Relaxed structures from a DFT study of CH3NH adsorbed on Al-terminated RuAl(100)

They can include metastable forms and reference structures, such as a clean host or a free molecule. Learned potentials proposed many of the starting structures, and made any amorphous part.

A slab (Al48CH4NRu36), relaxed in rev-vdW-DF2 with the first 48 atoms held:
90
Lattice="10.7907 0 0 -4.1503 9.9606 0 0 0 25" pbc="T T F"
Al 0 0 6
Al 4.15 0.83 6
Al 8.3 1.66 6
Al 1.66 2.49 6
Al 5.81 3.32 6
Al -0.83 4.15 6
Al 3.32 4.98 6
Al 7.471 5.81 6
Al 0.83 6.64 6
Al 4.98 7.471 6
Al -1.66 8.3 6
Al 2.49 9.131 6
Ru 2.075 0.415 7.496
Ru 6.225 1.245 7.496
Ru -0.415 2.075 7.496
Ru 3.735 2.905 7.496
Ru 7.886 3.735 7.496
Ru 1.245 4.565 7.496
Ru 5.395 5.395 7.496
Ru -1.245 6.225 7.496
Ru 2.905 7.056 7.496
Ru 7.055 7.886 7.496
Ru 0.415 8.716 7.496
Ru 4.565 9.546 7.496
Al 0 0 8.993
Al 4.15 0.83 8.993
Al 8.3 1.66 8.993
Al 1.66 2.49 8.993
Al 5.81 3.32 8.993
Al -0.83 4.15 8.993
Al 3.32 4.98 8.993
Al 7.471 5.81 8.993
Al 0.83 6.64 8.993
Al 4.98 7.471 8.993
Al -1.66 8.3 8.993
Al 2.49 9.131 8.993
Ru 2.075 0.415 10.489
Ru 6.225 1.245 10.489
Ru -0.415 2.075 10.489
Ru 3.735 2.905 10.489
Ru 7.886 3.735 10.489
Ru 1.245 4.565 10.489
Ru 5.395 5.395 10.489
Ru -1.245 6.225 10.489
Ru 2.905 7.056 10.489
Ru 7.055 7.886 10.489
Ru 0.415 8.716 10.489
Ru 4.565 9.546 10.489
Al 4.15 0.83 11.99
Al 8.278 1.674 11.98
Al 1.687 2.481 11.961
Al 5.823 3.312 11.983
Al -0.849 4.171 11.961
Al 3.326 4.976 11.961
Al 7.47 5.81 11.99
Al 0.824 6.644 11.961
Al 4.998 7.451 11.963
Al -1.672 8.309 11.983
Al 2.465 9.14 11.963
Al -4.128 9.945 11.98
Ru -0.407 2.087 13.423
Ru 4.559 9.536 13.433
Ru 3.741 2.905 13.526
Ru 1.25 4.573 13.513
Ru 5.397 5.389 13.527
Ru -1.248 6.231 13.526
Ru 2.9 7.047 13.51
Ru 0.408 8.715 13.527
Ru 2.041 0.412 13.599
Ru 6.259 1.248 13.594
Ru 7.895 3.703 13.599
Ru 7.045 7.917 13.594
Al 4.152 0.83 14.795
Al 1.636 2.503 14.77
Al 5.804 3.322 14.826
Al -0.809 4.133 14.77
Al 3.325 4.976 14.792
Al 7.47 5.812 14.795
Al 0.824 6.644 14.792
Al 4.959 7.485 14.772
Al -1.656 8.295 14.826
Al 2.512 9.117 14.772
Al 10.678 0.082 14.936
Al 8.42 1.588 14.936
N 9.523 0.795 16.476
H 8.996 0.006 16.872
H -0.161 2.456 17.155
C 10.064 1.609 17.583
H -0.034 1.033 18.219
H 9.267 2.026 18.218

A slab (Al48CH4NRu36), relaxed in rev-vdW-DF2 with the first 48 atoms held:
90
Lattice="10.7907 0 0 -4.1503 9.9606 0 0 0 25" pbc="T T F"
Al 0 0 6
Al 4.15 0.83 6
Al 8.3 1.66 6
Al 1.66 2.49 6
Al 5.81 3.32 6
Al -0.83 4.15 6
Al 3.32 4.98 6
Al 7.471 5.81 6
Al 0.83 6.64 6
Al 4.98 7.471 6
Al -1.66 8.3 6
Al 2.49 9.131 6
Ru 2.075 0.415 7.496
Ru 6.225 1.245 7.496
Ru -0.415 2.075 7.496
Ru 3.735 2.905 7.496
Ru 7.886 3.735 7.496
Ru 1.245 4.565 7.496
Ru 5.395 5.395 7.496
Ru -1.245 6.225 7.496
Ru 2.905 7.056 7.496
Ru 7.055 7.886 7.496
Ru 0.415 8.716 7.496
Ru 4.565 9.546 7.496
Al 0 0 8.993
Al 4.15 0.83 8.993
Al 8.3 1.66 8.993
Al 1.66 2.49 8.993
Al 5.81 3.32 8.993
Al -0.83 4.15 8.993
Al 3.32 4.98 8.993
Al 7.471 5.81 8.993
Al 0.83 6.64 8.993
Al 4.98 7.471 8.993
Al -1.66 8.3 8.993
Al 2.49 9.131 8.993
Ru 2.075 0.415 10.489
Ru 6.225 1.245 10.489
Ru -0.415 2.075 10.489
Ru 3.735 2.905 10.489
Ru 7.886 3.735 10.489
Ru 1.245 4.565 10.489
Ru 5.395 5.395 10.489
Ru -1.245 6.225 10.489
Ru 2.905 7.056 10.489
Ru 7.055 7.886 10.489
Ru 0.415 8.716 10.489
Ru 4.565 9.546 10.489
Al 0.006 0.008 11.985
Al 4.148 0.807 11.96
Al 8.321 1.661 11.977
Al 1.648 2.473 11.977
Al 5.831 3.331 11.96
Al -0.848 4.14 11.961
Al 3.331 4.998 11.977
Al 7.449 5.81 11.977
Al 0.832 6.661 11.961
Al 4.975 7.462 11.985
Al -1.668 8.32 11.977
Al 2.498 9.111 11.977
Ru 3.748 2.897 13.429
Ru 1.234 4.572 13.44
Ru 6.242 1.234 13.514
Ru 7.885 3.736 13.528
Ru -1.262 6.237 13.511
Ru 7.05 7.889 13.54
Ru 0.415 8.715 13.528
Ru 4.57 9.542 13.537
Ru 2.075 0.454 13.587
Ru -0.379 2.09 13.584
Ru 5.359 5.38 13.588
Ru 2.905 7.017 13.584
Al 0 0.004 14.82
Al 4.168 0.856 14.773
Al 8.315 1.668 14.793
Al 5.793 3.294 14.773
Al -0.815 4.175 14.775
Al 7.457 5.802 14.794
Al 0.813 6.617 14.775
Al 4.977 7.469 14.82
Al -1.658 8.316 14.794
Al 2.489 9.114 14.793
Al 1.743 2.602 14.938
Al 3.248 4.861 14.938
N 2.456 3.756 16.478
H 1.666 4.282 16.875
H 4.121 2.654 17.162
C 3.267 3.214 17.586
H 2.692 2.516 18.216
H 3.677 4.011 18.227
